Relaxed structures from a DFT study of interstitial Li at the extrinsic stacking fault on (0001) in GaN (P63mc)

They can include metastable forms and reference structures, such as a clean host or a free molecule. Learned potentials proposed many of the starting structures, and made any amorphous part.

A guest at one site (Ga132LiN132, charge +1), relaxed in r2SCAN:
265
Lattice="9.551 -5.5143 0 0 11.0286 0 0 0 28.5262" pbc="T T T"
N 4.778 -2.757 1.946
N 7.963 -2.759 1.946
N 0.003 -0.001 1.947
N 3.186 0 1.948
N 6.369 -0.001 1.947
N 1.595 2.756 1.948
N 4.778 2.756 1.948
N 7.961 2.756 1.946
N 0.003 5.513 1.946
N 3.186 5.512 1.947
N 6.369 5.513 1.946
N 1.595 8.271 1.946
Ga 6.37 -3.677 2.576
Ga 1.595 -0.92 2.58
Ga 4.778 -0.92 2.58
Ga 7.962 -0.92 2.576
Ga 0.003 1.837 2.58
Ga 3.186 1.837 2.582
Ga 6.37 1.837 2.58
Ga 1.594 4.593 2.58
Ga 4.778 4.593 2.58
Ga 7.962 4.594 2.576
Ga 0.003 7.351 2.576
Ga 3.186 7.351 2.576
N 6.37 -3.677 4.533
N 1.596 -0.92 4.539
N 4.777 -0.92 4.539
N 7.962 -0.92 4.532
N 0.004 1.838 4.539
N 3.186 1.837 4.542
N 6.369 1.838 4.539
N 1.594 4.593 4.539
N 4.779 4.593 4.539
N 7.962 4.594 4.532
N 0.003 7.351 4.533
N 3.186 7.351 4.532
Ga 7.96 -2.757 5.163
Ga 3.186 -0.001 5.171
Ga 6.372 -0.002 5.162
Ga 1.595 2.756 5.171
Ga 4.778 2.756 5.171
Ga 7.964 2.757 5.163
Ga 0.001 5.514 5.163
Ga 3.186 5.515 5.162
Ga 6.372 5.514 5.163
Ga 1.595 8.268 5.163
Ga 4.778 8.268 5.163
Ga 0.001 11.027 5.162
N 7.959 -2.756 7.121
N 3.186 0 7.138
N 6.374 -0.003 7.121
N 1.595 2.756 7.138
N 4.778 2.756 7.138
N 7.965 2.758 7.121
N 0 5.515 7.121
N 3.186 5.517 7.121
N 6.373 5.515 7.121
N 1.595 8.267 7.121
N 4.778 8.267 7.121
N -0.001 11.025 7.121
Ga 9.544 -3.682 7.743
Ga 4.787 -0.927 7.743
Ga 6.381 1.833 7.743
Ga 1.593 4.605 7.743
Ga 4.78 4.605 7.743
Ga 1.586 10.102 7.743
Ga 6.37 -3.677 7.755
Ga 7.964 -0.921 7.757
Ga 3.186 1.837 7.763
Ga 7.96 4.593 7.757
Ga 0.003 7.351 7.755
Ga 3.187 7.354 7.757
N 6.37 -3.677 9.714
N 9.532 -3.685 9.705
N 4.796 -0.935 9.705
N 7.964 -0.921 9.717
N 6.392 1.83 9.705
N 1.59 4.617 9.705
N 4.783 4.617 9.705
N 7.961 4.593 9.717
N 0.003 7.351 9.714
N 3.187 7.353 9.717
N 1.577 10.093 9.705
N 3.187 1.837 9.752
Ga 3.187 -0.085 10.289
Ga 1.522 2.798 10.289
Ga 4.851 2.798 10.289
Ga 7.949 -2.756 10.355
Ga 6.376 -0.004 10.353
Ga 9.545 0.009 10.355
Ga 7.975 2.758 10.355
Ga 3.187 5.52 10.353
Ga 6.379 5.523 10.355
Ga 9.548 5.51 10.353
Ga 1.59 8.258 10.355
Ga 4.783 8.258 10.355
Li 3.186 1.837 11.66
N 7.974 -2.767 12.31
N 4.78 -2.744 12.31
N 3.186 0.033 12.3
N 6.395 -0.015 12.31
N 1.624 2.739 12.3
N 4.749 2.739 12.3
N 7.951 2.747 12.31
N 0.016 5.508 12.31
N 3.186 5.542 12.31
N 6.357 5.508 12.31
N 9.529 5.499 12.31
N 1.593 8.285 12.31
Ga 6.384 -1.852 12.964
Ga 3.186 -1.83 12.958
Ga 1.519 0.874 13.021
Ga 4.854 0.874 13.022
Ga 7.98 0.913 12.964
Ga 0.011 3.67 12.958
Ga 6.362 3.671 12.958
Ga 9.54 3.662 12.964
Ga 3.186 3.763 13.021
Ga 7.944 6.427 12.964
Ga 1.59 6.451 12.964
Ga 4.783 6.45 12.964
N 3.187 -1.832 14.906
N 6.373 -1.841 14.911
N 1.587 0.914 14.936
N 4.785 0.914 14.936
N 7.965 0.917 14.911
N 0.009 3.672 14.906
N 3.186 3.683 14.936
N 6.364 3.672 14.906
N 1.595 6.435 14.911
N 4.778 6.435 14.911
N 7.959 6.431 14.911
N 0 9.188 14.911
Ga 6.37 -3.677 15.567
Ga 9.542 -3.674 15.576
Ga 4.782 -0.932 15.576
Ga 7.964 -0.922 15.562
Ga 3.186 1.837 15.57
Ga 6.382 1.84 15.576
Ga 1.586 4.603 15.576
Ga 4.787 4.603 15.576
Ga 7.96 4.593 15.562
Ga 0.003 7.351 15.567
Ga 3.186 7.354 15.562
Ga 1.591 10.096 15.576
N 6.37 -3.677 17.511
N 4.779 -0.923 17.514
N 7.963 -0.921 17.507
N 0.001 1.838 17.514
N 3.187 1.837 17.51
N 6.372 1.838 17.514
N 1.593 4.595 17.514
N 4.78 4.595 17.514
N 7.961 4.594 17.507
N 0.003 7.351 17.511
N 3.187 7.352 17.507
N 1.595 10.106 17.514
Ga 7.96 -2.757 18.165
Ga 3.187 -0.002 18.164
Ga 6.372 -0.002 18.163
Ga 1.594 2.756 18.164
Ga 4.779 2.756 18.164
Ga 7.964 2.758 18.165
Ga 0 5.514 18.165
Ga 3.187 5.515 18.163
Ga 6.373 5.514 18.165
Ga 1.595 8.268 18.165
Ga 4.778 8.268 18.165
Ga 0.001 11.026 18.163
N 4.778 -2.759 20.107
N 7.961 -2.758 20.107
N 0.002 -0.001 20.106
N 3.186 -0.001 20.106
N 6.37 -0.001 20.106
N 1.595 2.756 20.106
N 4.778 2.756 20.106
N 7.963 2.757 20.107
N 0.002 5.513 20.107
N 3.186 5.513 20.106
N 6.371 5.513 20.107
N 1.595 8.269 20.107
Ga 6.37 -3.677 20.754
Ga 1.594 -0.92 20.753
Ga 4.779 -0.92 20.753
Ga 7.962 -0.92 20.754
Ga 0.003 1.837 20.753
Ga 3.186 1.837 20.753
Ga 6.37 1.837 20.753
Ga 1.595 4.594 20.753
Ga 4.778 4.594 20.753
Ga 7.962 4.594 20.754
Ga 0.003 7.351 20.754
Ga 3.186 7.351 20.754
N 6.37 -3.677 22.7
N 1.595 -0.92 22.699
N 4.778 -0.92 22.699
N 7.962 -0.92 22.7
N 0.003 1.837 22.699
N 3.186 1.837 22.699
N 6.37 1.837 22.699
N 1.595 4.594 22.699
N 4.778 4.594 22.699
N 7.962 4.594 22.7
N 0.003 7.351 22.7
N 3.186 7.351 22.7
Ga 4.778 -2.758 23.343
Ga 7.962 -2.758 23.343
Ga 0.003 -0.001 23.342
Ga 3.186 -0.001 23.342
Ga 6.37 -0.001 23.342
Ga 1.595 2.756 23.342
Ga 4.778 2.756 23.342
Ga 7.962 2.756 23.343
Ga 0.003 5.513 23.343
Ga 3.186 5.513 23.342
Ga 6.37 5.513 23.343
Ga 1.595 8.27 23.343
N 4.778 -2.758 25.291
N 7.962 -2.758 25.291
N 0.003 -0.001 25.291
N 3.186 -0.001 25.291
N 6.37 -0.001 25.291
N 1.595 2.756 25.291
N 4.778 2.756 25.291
N 7.962 2.756 25.291
N 0.003 5.513 25.291
N 3.186 5.513 25.291
N 6.37 5.513 25.291
N 1.595 8.271 25.291
Ga 6.37 -3.677 25.93
Ga 1.595 -0.92 25.931
Ga 4.778 -0.92 25.931
Ga 7.962 -0.92 25.931
Ga 0.003 1.837 25.931
Ga 3.186 1.837 25.931
Ga 6.37 1.837 25.931
Ga 1.595 4.594 25.931
Ga 4.778 4.594 25.931
Ga 7.962 4.594 25.931
Ga 0.003 7.351 25.93
Ga 3.186 7.351 25.931
N 6.37 -3.677 27.882
N 1.595 -0.92 27.882
N 4.778 -0.92 27.882
N 7.962 -0.92 27.882
N 0.003 1.837 27.882
N 3.186 1.837 27.882
N 6.37 1.837 27.882
N 1.595 4.594 27.882
N 4.778 4.594 27.882
N 7.962 4.594 27.882
N 0.003 7.351 27.882
N 3.186 7.351 27.882
Ga 4.778 -2.758 28.517
Ga 7.962 -2.759 28.517
Ga 0.003 -0.001 28.518
Ga 3.186 -0.001 28.519
Ga 6.37 -0.001 28.518
Ga 1.595 2.756 28.519
Ga 4.778 2.756 28.519
Ga 7.962 2.756 28.517
Ga 0.003 5.513 28.517
Ga 3.186 5.513 28.518
Ga 6.37 5.513 28.517
Ga 1.595 8.271 28.517
